Relaxed structures: P63/mmc MoSe2(0001) on Fm-3m LiF(100)

5 cells of MoSe2(0001) on 6 of LiF(100), with [1-100] along [011]; the film is strained by +1.7% and −2.2% in the plane and +0.4% along its normal. The learned potential PET-MAD placed the film on the substrate, for up to three pairs of terminations. DFT then relaxed up to 6 Å on each side of the interface, with the rest of the substrate held and the rest of the film rigid, and the same atoms of each slab alone.

The interface (54 F, 54 Li, 20 Mo and 40 Se atoms), relaxed in r2SCAN+rVV10:
168
Lattice="-5.6093 0 0 -2.8046 -8.4139 0 0 0 56" pbc="T T F"
F -7.007 -7.012 6.95
F -4.202 -7.012 6.95
Li -5.608 -5.611 7.033
Li -2.803 -5.611 7.033
F -7.007 -4.207 6.95
F -4.202 -4.207 6.95
Li -5.608 -2.807 7.033
Li -2.803 -2.807 7.033
F -4.202 -1.403 6.95
F -1.398 -1.403 6.95
Li -5.608 -0.002 7.033
Li -2.803 -0.002 7.033
Li -7.007 -7.01 8.966
Li -4.203 -7.01 8.966
F -5.607 -5.61 8.977
F -2.802 -5.61 8.977
Li -7.007 -4.205 8.966
Li -4.203 -4.205 8.966
F -5.607 -2.805 8.977
F -2.802 -2.805 8.977
Li -4.203 -1.401 8.966
Li -1.398 -1.401 8.966
F -5.607 -0.001 8.977
F -2.802 -0.001 8.977
F -7.012 -7.012 10.966
F -4.207 -7.012 10.966
Li -5.609 -5.609 10.966
Li -2.805 -5.609 10.966
F -4.207 -4.207 10.966
F -1.402 -4.207 10.966
Li -5.609 -2.805 10.966
Li -2.805 -2.805 10.966
F -4.207 -1.402 10.966
F -1.402 -1.402 10.966
Li -2.805 0 10.966
Li 0 0 10.966
Li -7.012 -7.012 12.949
Li -4.207 -7.012 12.949
F -5.609 -5.609 12.949
F -2.805 -5.609 12.949
Li -4.207 -4.207 12.949
Li -1.402 -4.207 12.949
F -5.609 -2.805 12.949
F -2.805 -2.805 12.949
Li -4.207 -1.402 12.949
Li -1.402 -1.402 12.949
F -2.805 0 12.949
F 0 0 12.949
F -7.012 -7.012 14.932
F -4.207 -7.012 14.932
Li -5.609 -5.609 14.932
Li -2.805 -5.609 14.932
F -4.207 -4.207 14.932
F -1.402 -4.207 14.932
Li -5.609 -2.805 14.932
Li -2.805 -2.805 14.932
F -4.207 -1.402 14.932
F -1.402 -1.402 14.932
Li -2.805 0 14.932
Li 0 0 14.932
Li -7.012 -7.012 16.916
Li -4.207 -7.012 16.916
F -5.609 -5.609 16.916
F -2.805 -5.609 16.916
Li -4.207 -4.207 16.916
Li -1.402 -4.207 16.916
F -5.609 -2.805 16.916
F -2.805 -2.805 16.916
Li -4.207 -1.402 16.916
Li -1.402 -1.402 16.916
F -2.805 0 16.916
F 0 0 16.916
F -7.014 -7.011 18.91
F -4.209 -7.011 18.91
Li -5.612 -5.609 18.901
Li -2.807 -5.609 18.901
F -4.209 -4.207 18.91
F -1.405 -4.207 18.91
Li -5.612 -2.804 18.901
Li -2.807 -2.804 18.901
F -4.209 -1.402 18.91
F -1.405 -1.402 18.91
Li -2.807 0.001 18.901
Li -0.002 0 18.901
F -5.614 -8.413 20.896
Li -7.015 -7.011 20.9
Li -4.212 -7.011 20.9
F -5.614 -5.608 20.897
F -2.809 -5.61 20.897
Li -4.21 -4.207 20.899
Li -1.408 -4.206 20.899
F -5.613 -2.804 20.896
F -2.81 -2.804 20.896
Li -4.209 -1.402 20.899
Li -1.41 -1.402 20.899
F -0.004 0 20.897
Li -5.615 -5.606 22.845
Li -2.81 -5.611 22.846
Li -5.615 -2.803 22.839
Li -0.006 -0.001 22.84
Li -5.615 -8.412 22.85
F -7.017 -7.01 22.911
F -4.215 -7.012 22.91
F -4.212 -4.207 22.911
F -1.411 -4.205 22.909
Li -2.811 -2.805 22.851
F -4.211 -1.402 22.912
F -1.413 -1.402 22.908
Se -5.665 -8.088 25.935
Se -2.862 -6.396 25.937
Se -5.668 -4.724 25.937
Se -2.86 -3.033 25.934
Se -5.669 -1.352 25.939
Mo -7.55 -8.083 27.591
Mo -4.746 -6.403 27.593
Mo -1.941 -4.717 27.594
Mo -4.745 -3.037 27.591
Mo -1.942 -1.353 27.595
Se -5.668 -8.084 29.252
Se -2.861 -6.401 29.251
Se -5.666 -4.719 29.251
Se -2.863 -3.036 29.252
Se -5.665 -1.353 29.251
Se -7.582 -8.08 32.51
Se -4.777 -6.397 32.51
Se -1.973 -4.715 32.51
Se -4.777 -3.032 32.51
Se -1.973 -1.349 32.51
Mo -5.698 -8.081 34.172
Mo -2.893 -6.398 34.172
Mo -5.698 -4.715 34.172
Mo -2.893 -3.033 34.172
Mo -5.698 -1.35 34.172
Se -7.582 -8.081 35.834
Se -4.777 -6.398 35.834
Se -1.973 -4.715 35.834
Se -4.777 -3.033 35.834
Se -1.973 -1.35 35.834
Se -5.705 -8.089 39.103
Se -2.901 -6.406 39.103
Se -5.705 -4.723 39.103
Se -2.901 -3.041 39.103
Se -5.705 -1.358 39.103
Mo -7.59 -8.089 40.765
Mo -4.785 -6.406 40.765
Mo -1.98 -4.723 40.765
Mo -4.785 -3.041 40.765
Mo -1.98 -1.358 40.765
Se -5.705 -8.089 42.426
Se -2.901 -6.406 42.426
Se -5.705 -4.723 42.426
Se -2.901 -3.041 42.426
Se -5.705 -1.358 42.426
Se -7.58 -8.079 45.729
Se -4.776 -6.397 45.729
Se -1.971 -4.714 45.729
Se -4.776 -3.031 45.729
Se -1.971 -1.348 45.729
Mo -5.694 -8.08 47.38
Mo -2.889 -6.397 47.38
Mo -5.694 -4.714 47.38
Mo -2.889 -3.031 47.38
Mo -5.694 -1.349 47.38
Se -7.577 -8.08 49.038
Se -4.773 -6.397 49.038
Se -1.968 -4.714 49.038
Se -4.773 -3.032 49.038
Se -1.968 -1.349 49.038

The strained slab of P63/mmc MoSe2(0001) alone (20 Mo and 40 Se atoms), relaxed in r2SCAN+rVV10:
60
Lattice="-5.6093 0 0 -2.8046 -8.4139 0 0 0 38.4" pbc="T T F"
Se -5.659 -8.087 7.645
Se -2.855 -6.404 7.645
Se -5.659 -4.721 7.645
Se -2.855 -3.038 7.645
Se -5.66 -1.355 7.645
Mo -7.544 -8.086 9.303
Mo -4.739 -6.403 9.303
Mo -1.934 -4.721 9.303
Mo -4.739 -3.038 9.303
Mo -1.934 -1.355 9.303
Se -5.66 -8.087 10.962
Se -2.855 -6.404 10.962
Se -5.66 -4.721 10.962
Se -2.855 -3.038 10.962
Se -5.66 -1.355 10.962
Se -7.548 -8.09 14.244
Se -4.743 -6.407 14.244
Se -1.939 -4.724 14.244
Se -4.744 -3.042 14.244
Se -1.939 -1.359 14.244
Mo -5.664 -8.091 15.906
Mo -2.859 -6.408 15.906
Mo -5.664 -4.725 15.906
Mo -2.86 -3.042 15.906
Mo -5.664 -1.36 15.906
Se -7.548 -8.091 17.568
Se -4.743 -6.408 17.568
Se -1.939 -4.725 17.568
Se -4.743 -3.042 17.568
Se -1.939 -1.36 17.568
Se -5.671 -8.099 20.838
Se -2.867 -6.416 20.838
Se -5.671 -4.733 20.838
Se -2.867 -3.051 20.838
Se -5.671 -1.368 20.838
Mo -7.556 -8.099 22.499
Mo -4.751 -6.416 22.499
Mo -1.946 -4.733 22.499
Mo -4.751 -3.05 22.499
Mo -1.946 -1.367 22.499
Se -5.671 -8.099 24.16
Se -2.867 -6.416 24.16
Se -5.671 -4.733 24.16
Se -2.867 -3.05 24.16
Se -5.671 -1.368 24.16
Se -7.547 -8.089 27.463
Se -4.742 -6.407 27.463
Se -1.937 -4.724 27.463
Se -4.742 -3.041 27.463
Se -1.937 -1.358 27.463
Mo -5.66 -8.089 29.114
Mo -2.855 -6.407 29.114
Mo -5.66 -4.724 29.114
Mo -2.856 -3.041 29.114
Mo -5.66 -1.358 29.114
Se -7.544 -8.09 30.772
Se -4.739 -6.407 30.772
Se -1.934 -4.724 30.772
Se -4.739 -3.041 30.772
Se -1.934 -1.359 30.772
